Relaxed crystal structures

Ag2SiTe3 (Cc), relaxed in r2SCAN+rVV10:
{"group": "Cc", "cell": {"a": 7.018, "b": 13.598, "c": 7.082, "beta": 91.11}, "sites": [["Si", "4a", 0, 0.0721, 0], ["Ag", "4a", -0.1285, 0.3613, -0.1338], ["Ag", "4a", 0.0166, 0.7588, 0.0487], ["Te", "4a", 0.3531, 0.0636, 0.0073], ["Te", "4a", 0.8947, 0.229, 0.1515], ["Te", "4a", 0.8358, 0.9295, 0.1739]]}

BaAu2SiTe4 (I222), relaxed in r2SCAN+rVV10:
{"group": "I222", "cell": {"a": 7.172, "b": 8.281, "c": 8.739}, "sites": [["Au", "4i", 0, 0, 0.3324], ["Ba", "2b", 0.5, 0, 0], ["Si", "2d", 0, 0.5, 0], ["Te", "8k", 0.2009, 0.3187, 0.8346]]}

RbPbAu3Si2Te6 (P312), relaxed in r2SCAN+rVV10:
{"group": "P312", "cell": {"a": 7.668, "c": 8.35}, "sites": [["Pb", "1c", "1/3", "2/3", 0], ["Rb", "1f", "2/3", "1/3", 0.5], ["Si", "2g", 0, 0, 0.1413], ["Au", "3k", 0.1914, 0.8086, 0.5], ["Te", "6l", 0.3141, 0.9948, 0.226]]}

KAu3SnSi2Te6 (P312), relaxed in r2SCAN+rVV10:
{"group": "P312", "cell": {"a": 7.543, "c": 8.218}, "sites": [["K", "1a", 0, 0, 0], ["Au", "3j", 0.4707, 0.5293, 0], ["Sn", "1d", "1/3", "2/3", 0.5], ["Si", "2i", "2/3", "1/3", 0.3576], ["Te", "6l", 0.3426, 0.0111, 0.2752]]}

CsAu3SnSi2Te6 (P3), relaxed in r2SCAN+rVV10:
{"group": "P3", "cell": {"a": 7.755, "c": 8.41}, "sites": [["Sn", "1b", "1/3", "2/3", 0.058], ["Cs", "1c", "2/3", "1/3", 0.5619], ["Si", "1a", 0, 0, 0.1849], ["Si", "1a", 0, 0, 0.9046], ["Au", "3d", 0.1996, 0.8182, 0.5429], ["Te", "3d", 0.3106, -0.0069, 0.267], ["Te", "3d", 0.0395, 0.7073, 0.8238]]}

RbAu3SnSi2Te6 (P3), relaxed in r2SCAN+rVV10:
{"group": "P3", "cell": {"a": 7.631, "c": 8.297}, "sites": [["Sn", "1b", "1/3", "2/3", 0.014], ["Rb", "1c", "2/3", "1/3", 0.5154], ["Si", "1a", 0, 0, 0.1485], ["Si", "1a", 0, 0, 0.8655], ["Au", "3d", 0.2005, 0.8103, 0.5055], ["Te", "3d", 0.3195, 0.0001, 0.2302], ["Te", "3d", 0.018, 0.69, 0.7836]]}

Au2SiTe3 (Cc), relaxed in r2SCAN+rVV10:
{"group": "Cc", "cell": {"a": 7.074, "b": 13.476, "c": 7.012, "beta": 91.76}, "sites": [["Si", "4a", 0, 0.0722, 0], ["Au", "4a", -0.1436, 0.3485, -0.1472], ["Au", "4a", 0.0373, 0.7684, 0.073], ["Te", "4a", 0.3528, 0.062, 0.0184], ["Te", "4a", 0.9019, 0.2326, 0.1571], ["Te", "4a", 0.8312, 0.9284, 0.17]]}

KAu3SnSi2Te6 (R3), relaxed in r2SCAN+rVV10:
{"group": "R3", "cell": {"a": 7.684, "c": 24.517}, "sites": [["Si", "3a", 0, 0, 0.046], ["Si", "3a", 0, 0, 0.9512], ["Sn", "3a", 0, 0, 0.3126], ["K", "3a", 0, 0, 0.6954], ["Au", "9b", 0.2733, 0.1054, 0.1687], ["Te", "9b", 0.2554, 0.911, 0.079], ["Te", "9b", -0.0193, 0.6779, 0.9167]]}

KAu3SnSi2Te6 (P312), relaxed in r2SCAN+rVV10:
{"group": "P312", "cell": {"a": 7.635, "c": 7.891}, "sites": [["K", "1c", "1/3", "2/3", 0], ["Sn", "1f", "2/3", "1/3", 0.5], ["Si", "2g", 0, 0, 0.1515], ["Au", "3k", 0.2015, 0.7985, 0.5], ["Te", "6l", 0.3378, 0.0355, 0.2346]]}
